Relaxed structures: amorphous Al57Sr23Si12Na8 oxide

A learned potential made each cell by melting and quenching, and DFT then relaxed it at 0 K.

A cell of the glass, with its volume free (Al25Na3O59Si5Sr10), relaxed in r2SCAN+rVV10:
102
Lattice="11.1504 0 0 0 11.1504 0 0 0 11.1504" pbc="T T T"
Si 7.77 9.106 0.101
O 0.684 2.563 0.185
Na 3.052 3.115 0.217
O 1.029 10.761 0.236
O 6.385 6.094 0.29
Sr 11.028 8.649 0.285
Na 8.864 3.448 0.395
O 3.831 10.484 0.512
O 9.019 1.267 0.824
O 8.534 7.831 0.775
O 6.948 10.083 1.037
Sr 4.799 8.242 1.059
O 1.725 7.481 1.282
Al 2.37 10.913 1.377
O 10.946 4.714 1.53
Al 7.503 6.538 1.523
O 2.799 1.429 1.843
O 8.249 5.103 2.144
O 5.721 1.393 2.267
Al 9.44 1.141 2.494
Al 6.623 11.043 2.465
O 11.012 0.428 2.685
O 6.551 7.387 2.671
Sr 1.034 2.774 2.831
Al 9.767 4.604 2.801
Al 4.141 1.572 2.941
O 2.349 10.105 3.016
O 9.545 2.838 3.089
Sr 6.824 3.364 3.176
O 8.115 0.317 3.319
O 5.68 9.931 3.422
O 3.95 3.147 3.633
Sr 1.535 7.296 3.622
O 3.921 7.964 3.708
O 5.199 5.326 3.909
Al 5.452 7.079 3.933
Al 4.001 9.749 3.894
Al 0.875 10.861 3.887
O 4.001 0.481 4.315
O 10.253 5.236 4.329
Si 3.961 4.486 4.531
O 2.465 5.159 4.524
O 0.181 9.439 4.607
O 1.336 1.19 4.714
Sr 7.953 10.123 5.323
Na 9.585 3.045 5.503
O 7.251 3.191 5.465
O 6.006 7.321 5.57
O 4.246 9.792 5.841
Si 4.505 0.321 5.858
Al 10.223 5.928 5.913
O 9.631 7.587 6.017
O 6.06 0.648 6.064
O 4.139 4.38 6.15
Al 10.847 8.894 6.181
Al 1.73 1.606 6.341
Al 2.184 4.952 6.375
O 0.727 5.962 6.455
Al 5.304 8.523 6.538
Al 7.177 1.921 6.639
Sr 6.6 5.094 6.679
O 3.422 1.056 6.795
O 1.74 3.291 6.756
O 8.811 1.284 6.86
O 9.415 4.815 7.095
O 1.094 8.45 7.092
O 9.809 9.981 7.133
O 0.715 0.613 7.317
O 6.65 9.321 7.37
Al 10.17 0.482 7.666
O 2.66 5.924 7.911
O 6.307 2.616 8.03
Al 1.048 6.952 8.052
O 4.593 8.031 8.08
Sr 3.761 3.119 8.259
Sr 8.658 8.235 8.346
Sr 2.261 10.004 8.404
Si 9.559 5.271 8.683
O 10.486 6.613 8.668
O 5.291 5.256 8.82
Al 4.062 6.506 8.841
Al 5.693 9.308 8.866
O 8.013 5.78 9.001
O 4.605 10.586 9.046
O 10.397 0.79 9.463
Si 6.493 2.225 9.624
O 7.459 0.947 9.684
O 1.401 7.768 9.652
O 2.482 1.151 9.758
O 10.147 4.296 9.833
Al 6.617 5.224 9.998
O 6.702 8.625 10.096
O 4.985 1.955 10.233
Al 4.045 0.458 10.324
Al 0.808 1.096 10.427
O 7.023 3.549 10.382
O 8.985 9.859 10.442
Al 8.941 0.5 10.463
O 3.826 6.957 10.486
O 1.818 5.027 10.697
Al 2.157 6.74 10.914
Al 0.317 4.245 11.059

A cell of the glass, with its volume free (Al24Na4O58Si5Sr10), relaxed in r2SCAN+rVV10:
101
Lattice="11.1449 0 0 0 11.1449 0 0 0 11.1449" pbc="T T T"
O 10.821 11.043 0.007
O 3.591 8.011 0.127
O 4.4 10.716 0.247
O 9.872 3.352 0.391
O 7.373 2.342 0.537
Al 8.199 3.853 0.645
O 6.369 8.711 0.586
Al 4.705 9.114 0.937
O 4.262 3.36 1.277
Na 9.674 6.664 1.372
Al 0.31 0.235 1.626
O 1.442 1.505 1.597
O 9.443 9.035 1.598
Sr 6.646 6.609 1.728
O 2.078 5.023 1.912
O 8.321 4.928 1.999
Sr 3.691 1.233 2.128
O 1.017 9.787 2.118
Sr 0.242 3.457 2.421
Al 3.711 4.577 2.355
Sr 2.469 7.367 2.448
Sr 7.725 10.518 2.424
O 4.663 6.043 2.741
O 4.476 9.107 2.684
Al 10.75 8.994 2.763
O 10.202 0.376 2.922
O 11.046 7.3 3.022
Al 8.333 4.457 3.643
O 7.123 8.467 3.596
O 8.533 2.779 3.886
O 9.98 5.048 4.03
Al 5.47 8.733 4.127
O 3.827 4.308 4.18
O 6.952 5.284 4.31
Si 10.953 6.293 4.298
Si 10.314 0.036 4.516
O 3.234 0.92 4.548
O 10.371 9.511 4.489
Al 5.179 5.528 4.572
O 1.331 5.908 4.579
O 1.326 3.15 4.699
Al 2.324 4.53 5.038
O 5.125 7.282 5.154
O 5.579 10.191 5.208
O 8.927 0.425 5.266
O 0.415 0.584 5.32
Al 1.817 1.616 5.329
Al 8.707 2.186 5.461
O 10.246 6.997 5.587
Sr 7.676 7.162 5.615
Al 4.222 0.046 5.673
Al 10.618 8.64 6.101
O 5.243 4.651 6.335
O 7.288 2.236 6.528
O 1.139 8.667 6.466
O 9.743 2.889 6.706
O 2.502 4.926 6.728
O 3.26 10.199 6.704
O 4.807 1.408 6.822
O 2.181 1.874 7.067
Al 5.823 3.113 7.088
O 9.159 8.973 7.058
Sr 7.302 10.974 7.206
Sr 0.142 4.87 7.252
Na 4.701 8.252 7.279
Si 2.027 9.521 7.515
Al 3.984 4.976 7.588
Si 3.56 1.81 7.888
Al 8.464 2.961 7.974
O 7.8 6.706 8.144
O 4.211 3.284 8.297
O 6.894 3.851 8.328
Al 9.096 7.842 8.421
O 1.048 10.449 8.379
O 10.677 7.078 8.52
Sr 0.054 1.382 8.561
O 2.856 8.639 8.648
O 4.31 6.214 8.759
O 9.244 4.366 8.884
O 8.739 1.515 8.954
O 3.5 0.781 9.132
Al 7.666 5.244 9.098
O 5.955 9.778 9.092
O 0.694 3.585 9.32
O 6.167 1.231 9.526
Al 3.266 7.271 9.675
Al 4.977 0.023 9.768
O 1.762 6.433 9.893
O 8.707 8.689 9.906
Si 0.254 6.98 9.998
Al 10.484 4.192 10.175
Al 7.137 9.397 10.348
Al 7.707 1.25 10.381
Na 5.525 3.298 10.545
Sr 1.945 10.096 10.582
Na 2.338 4.224 10.848
O 7.337 5.108 10.789
O 10.599 5.831 10.805
O 0.089 8.407 10.751
O 8.039 10.773 11.045
Al 9.829 9.582 11.077

A cell of the glass, with its volume free (Al25Na3O59Si5Sr10), relaxed in r2SCAN+rVV10:
102
Lattice="11.0729 0 0 0 11.0729 0 0 0 11.0729" pbc="T T T"
O 5.41 5.848 0.03
O 4.94 2.95 0.099
O 2.554 9.435 0.211
Al 10.77 10.487 0.425
Al 6.451 7.237 0.59
O 9.059 10.808 0.568
O 10.255 5.329 0.891
O 2.556 1.237 0.958
O 7.434 4.118 0.983
O 2.899 6.08 1.165
O 8.021 6.781 1.196
Sr 0.898 7.479 1.159
Al 8.274 2.624 1.366
Al 2.544 10.619 1.513
O 5.251 7.772 1.779
O 0.765 10.252 1.837
Al 8.605 5.196 1.869
Al 8.125 10.931 2.051
O 7.311 1.438 2.211
O 7.036 9.643 2.248
Al 4.177 6.41 2.341
O 4.081 10.5 2.33
Sr 4.85 2.241 2.402
O 9.399 3.384 2.46
Al 5.364 9.355 2.648
Sr 0.601 4.044 2.737
O 4.984 4.948 2.84
O 9.407 0.035 3.261
Al 11 10.422 3.437
O 7.879 5.396 3.507
O 0.789 6.396 3.492
O 10.614 8.698 3.612
O 3.636 7.212 3.78
Sr 8.044 7.958 3.859
Al 6.26 4.964 4.082
O 1.131 0.297 4.205
Sr 8.509 2.068 4.351
O 5.65 9.031 4.374
Si 0.23 7.53 4.514
O 6.011 3.255 4.583
O 3.916 1.338 4.92
Al 4.822 7.629 4.986
O 0.885 3.844 5.152
Sr 2.524 5.805 5.297
O 5.876 6.249 5.273
Al 2.342 0.601 5.356
O 10.106 6.844 5.415
O 1.366 8.121 5.498
Al 4.773 2.697 5.701
O 8.63 9.059 6.062
O 3.543 3.777 6.317
Sr 5.123 10.472 6.275
O 7.621 0.544 6.371
O 8.224 3.122 6.503
Al 1.847 3.28 6.492
O 4.08 8.016 6.519
O 2.694 10.359 6.525
O 1.811 1.585 6.76
Sr 9.937 4.747 6.754
Al 9.366 7.681 6.799
Al 2.375 8.454 6.957
O 5.687 2.094 7.128
Si 7.323 1.962 7.151
Al 8.08 10.148 7.281
O 8.382 6.489 7.6
O 2.024 6.706 7.567
O 1.19 4.218 7.849
Sr 6.021 6.616 7.922
O 6.579 9.452 7.851
Al 1.908 0.163 7.974
O 10.46 8.119 8.039
O 0.218 10.971 7.997
O 7.954 1.784 8.643
Na 10.672 1.901 8.593
Si 1.835 5.525 8.632
O 2.12 9.321 8.629
Na 4.192 3.058 8.812
Al 10.637 9.625 8.831
O 8.94 10.393 8.852
O 9.792 4.105 9.329
O 3.233 5.013 9.331
O 2.448 1.306 9.359
O 6.848 4.299 9.386
Al 8.257 3.31 9.548
O 4.455 9.978 9.472
Al 6.179 9.606 9.553
Si 3.192 9.053 9.847
O 0.801 5.887 9.868
Sr 9.176 7.039 9.921
O 3.663 7.532 9.852
Al 8.272 0.474 10.121
O 6.731 8.054 10.155
O 6.66 11.036 10.385
O 10.793 9.045 10.525
Na 4.632 0.851 10.575
Al 11.005 4.499 10.566
O 0.276 0.818 10.682
Si 1.633 1.698 10.749
Al 3.694 6.023 10.682
O 8.674 2.128 10.834
O 1.099 3.235 10.98
Al 6.049 4.217 10.96

A cell of the glass, with its volume free (Al24Na4O58Si5Sr10), relaxed in r2SCAN+rVV10:
101
Lattice="11.2849 0 0 0 11.2849 0 0 0 11.2849" pbc="T T T"
Si 3.279 5.454 0.331
O 4.175 1.311 0.782
Sr 6.574 4.375 0.756
O 3.599 3.963 0.86
O 8.518 8.504 0.877
Al 7.087 7.44 1.044
O 5.997 8.834 1.198
O 2.32 6.265 1.313
O 8.666 2.163 1.645
Na 10.836 8.822 1.603
Na 10.432 5.588 1.744
O 6.915 0.056 1.843
Na 0.13 0.367 1.762
Al 7.613 9.663 1.927
Sr 3.479 8.345 2.214
O 1.499 9.729 2.34
O 9.236 10.738 2.348
Si 8.281 0.797 2.429
O 7.025 6.293 2.376
O 1.049 4.19 2.892
Al 2.199 5.503 2.884
Sr 3.14 2.461 2.954
O 3.78 4.907 3.324
O 10.436 7.41 3.286
O 7.25 8.91 3.505
O 1.498 0.949 3.656
Al 2.006 10.598 3.723
O 1.965 6.968 3.779
Al 6.897 7.181 3.927
O 8.029 1.119 4
O 3.727 10.054 4.064
Al 0.335 6.908 4.403
Al 0.41 3.831 4.501
O 5.245 7.113 4.58
Sr 9.286 8.95 4.703
Sr 6.164 10.873 4.689
O 10.359 2.767 4.823
Al 4.263 5.719 4.775
O 11.212 5.367 5.14
Al 8.772 2.161 5.217
O 1.811 3.17 5.422
O 7.621 3.471 5.421
O 7.862 6.967 5.378
O 1.701 10.215 5.562
O 4.759 4.211 5.714
Al 3.381 9.602 5.743
O 2.853 5.706 5.879
O 5.337 1.552 5.965
O 0.506 7.769 5.991
Sr 0.556 1.165 6.078
Al 6.09 3.113 6.107
Al 3.029 4.017 6.259
Sr 9.123 5.205 6.349
O 10.423 10.282 6.426
O 7.673 9.908 6.491
O 8.964 1.29 6.706
Al 1.976 6.941 6.734
O 3.211 8.168 6.685
Al 0.573 9.384 6.657
O 4.667 10.302 6.696
Sr 6.094 8.06 6.935
Al 8.918 10.908 7.169
Al 4.591 0.667 7.302
O 2.883 1.027 7.551
O 6.183 3.422 7.854
O 3.18 3.968 8.002
O 1.42 6.295 8.219
O 1.044 9.245 8.314
Al 4.848 4.413 8.52
O 5.268 6.063 8.539
Na 3.754 9.145 8.623
O 0.361 0.718 8.742
O 9.208 5.679 8.75
O 5.444 0.849 8.852
O 9.25 10.686 8.934
Al 2.086 0.923 9.077
O 0.076 4.032 9.132
Al 6.272 2.319 9.246
Al 1.806 3.997 9.162
O 5.777 8.616 9.436
Si 10.493 0.091 9.718
Si 10.204 4.988 9.805
Sr 8.939 8.018 9.815
Al 1.259 6.676 9.879
Si 1.352 9.573 9.866
O 2.526 10.71 9.949
O 2.323 2.442 9.993
O 5.013 3.421 10.036
Al 5.636 6.982 9.982
O 2.338 5.266 10.294
O 7.477 2.359 10.444
O 1.88 8.19 10.511
O 10.951 6.313 10.552
O 11.23 10.094 10.554
O 7.122 6.509 10.837
O 10.132 1.156 10.857
Al 3.767 2.592 11.044
O 9.517 4.135 11.049
Sr 5.459 10.785 11.036
Al 9.027 2.435 11.22
O 4.588 6.315 11.283

A cell of the glass, with its volume free (Al23Na3O57Si6Sr9), relaxed in r2SCAN+rVV10:
98
Lattice="11.0502 0 0 0 11.0502 0 0 0 11.0502" pbc="T T T"
Al 8.678 4.918 0.247
Na 2.27 6.263 0.266
O 8.469 3.14 0.547
O 1.461 4.119 0.518
Si 10.111 7.611 0.48
Na 1.748 1.328 0.562
Sr 7.619 10.2 0.831
O 7.071 5.378 0.926
O 3.818 9.141 0.868
O 3.9 0.57 1.049
O 9.929 0.053 1.072
O 9.654 6.167 1.07
Al 4.642 7.635 1.161
O 1.597 10.368 1.682
Sr 5.316 2.305 1.925
O 6.114 8.271 1.878
O 10.339 8.461 1.86
Al 11.018 10.124 2.007
Si 1.565 3.722 2.08
Al 3.244 10.346 2.088
O 3.808 6.491 2.203
O 3.221 3.855 2.422
O 1.006 2.283 2.469
Sr 9.474 2.063 2.589
Al 7.055 5.255 2.632
O 7.068 0.913 2.804
O 0.945 4.855 3.106
Si 3.97 5.17 3.125
O 5.502 4.675 3.216
O 8.291 4.252 3.317
Si 6.664 8.139 3.383
Sr 10.084 6.461 3.505
O 7.771 9.372 3.546
O 7.431 6.737 3.568
O 10.873 10.36 3.735
O 3.602 10.356 3.786
Al 7.148 0.023 4.272
Al 9.445 9.638 4.348
O 5.52 8.205 4.537
O 3.291 5.339 4.601
Al 1.625 4.706 4.751
Sr 1.644 0.686 4.944
O 8.753 0.045 5.015
Al 8.47 4.078 5.05
O 9.716 2.893 5.08
Al 4.576 9.673 5.079
O 9.69 8.297 5.383
O 5.924 10.733 5.431
O 1.415 3.222 5.613
O 9.038 5.667 5.628
O 0.818 5.993 5.616
O 7.082 3.926 6.117
Sr 6.685 6.445 6.195
Al 10.907 2.906 6.353
O 3.636 9.168 6.447
Al 9.352 0.506 6.607
Al 10.467 5.829 6.598
Sr 2.967 6.847 6.693
O 10.888 1.25 6.841
O 7.91 1.258 7.077
Al 9.457 8.458 7.107
O 2.476 0.386 7.321
Al 7.053 2.697 7.339
O 10.319 4.255 7.441
O 9.541 10.107 7.615
O 7.871 7.984 7.69
O 10.371 7.073 7.857
Al 2.751 9.762 7.943
O 5.548 2.149 7.969
Sr 6.615 10.505 8.015
O 5.037 6.819 8.051
O 1.641 8.375 8.105
Al 2.19 1.367 8.765
O 7.932 3.265 8.801
Al 9.151 4.502 8.762
Al 0.754 7.16 8.974
O 1.459 5.541 9.059
O 3.999 9.105 9.181
O 0.83 2.367 9.332
Si 4.946 1.883 9.439
Al 7.878 7.531 9.403
Si 4.932 7.765 9.353
O 3.433 2.399 9.482
O 8.113 5.783 9.496
Sr 10.369 0.208 9.696
O 5.047 0.281 9.72
O 6.386 8.369 9.837
O 2.213 10.897 9.766
Al 0.81 4.069 9.903
O 7.96 0.631 10.018
Na 5.772 4.985 10.14
O 10.152 4.465 10.159
Al 7.66 2.302 10.31
O 5.892 2.645 10.561
O 4.457 6.855 10.636
O 0.411 7.568 10.643
O 8.961 8.309 10.58
Al 3.757 10.449 10.598

A cell of the glass, with its volume free (Al25Na3O59Si5Sr10), relaxed in r2SCAN+rVV10:
102
Lattice="11.0232 0 0 0 11.0232 0 0 0 11.0232" pbc="T T T"
O 3.188 4.02 0.088
O 9.447 5.319 0.076
O 4.789 10.214 0.099
Al 7.669 4.516 0.227
Al 0.86 7.818 0.233
O 8.364 2.85 0.251
O 1.183 6.044 0.311
Si 5.648 0.538 0.372
Sr 10.511 1.114 0.463
Al 2.099 2.704 0.62
O 10.121 7.783 0.634
Al 11.004 4.69 0.675
O 5.924 4.096 0.752
Al 8.807 8.884 1.195
O 1.945 8.663 1.326
O 0.589 3.213 1.512
Al 9.255 6.349 1.576
Na 2.851 0.006 1.683
O 7.745 5.397 1.849
O 9.593 10.276 1.835
O 5.913 0.731 1.94
Sr 3.945 5.463 2.268
O 5.508 7.315 2.287
O 2.789 2.43 2.409
O 10.483 5.428 2.44
O 8.369 7.703 2.447
O 0.711 0.755 2.639
Sr 7.094 2.704 2.822
Si 2.138 8.547 2.949
Al 6.877 6.499 2.984
Al 1.041 2.384 3.056
Al 10.751 10.479 3.162
O 2.465 7.043 3.406
O 3.255 9.625 3.444
Sr 5.705 9.699 3.542
O 0.702 9.067 3.629
Al 3.583 2.522 3.97
Al 10.298 4.682 4.049
O 6.137 4.91 3.994
Na 9.964 7.802 4.211
O 0.377 3.363 4.283
O 3.538 4.283 4.31
O 5.238 2.361 4.531
O 8.698 4.137 4.546
O 10.018 0.025 4.603
O 7.336 0.147 4.699
O 7.299 6.905 4.692
O 2.506 1.627 5.063
Al 5.089 4.051 5.197
O 10.733 5.941 5.214
Al 7.488 5.159 5.324
Sr 2.108 5.943 5.437
Si 8.681 10.66 5.416
O 8.695 9.037 5.695
Sr 2.476 10.036 5.747
Na 10.212 2.322 6.027
O 5.128 9.612 6.076
Al 7.764 7.669 6.191
O 6.346 4.322 6.511
Sr 6.135 1.138 6.674
Si 2.746 1.976 6.674
O 3.788 3.28 6.665
O 8.394 6.059 6.722
O 8.838 0.452 6.825
Al 10.131 5.776 6.852
O 4.059 6.075 7.016
O 2.095 7.974 7.155
O 3.512 0.715 7.305
O 1.362 2.28 7.455
O 10.412 4.224 7.54
O 6.711 7.932 7.538
Si 5.61 9.138 7.532
O 0.374 10.169 7.609
Al 3.789 4.587 7.841
O 10.599 7.136 7.835
Al 3.394 7.284 8.133
Al 0.654 8.485 8.084
Al 9.865 10.882 8.143
Al 6.648 4.186 8.322
Al 0.71 3.597 8.427
O 2.122 4.716 8.366
O 6.328 10.327 8.396
O 7.221 2.562 8.483
O 4.389 8.671 8.518
O 4.965 4.043 8.978
O 9.037 9.608 9.017
O 9.652 1.219 9.273
Sr 8.765 7.087 9.36
Sr 2.911 10.711 9.461
O 7.286 5.192 9.602
O 3.376 6.499 9.732
O 1.18 8.594 9.747
Al 7.5 10.024 9.685
Al 8.118 1.918 9.802
Al 2.2 5.223 10.117
O 0.749 3.829 10.196
O 7.169 0.515 10.57
Al 4.832 3.444 10.632
O 4.796 1.72 10.657
O 1.855 1.17 10.949
Sr 5.137 7.884 10.978
O 7.503 8.804 10.992
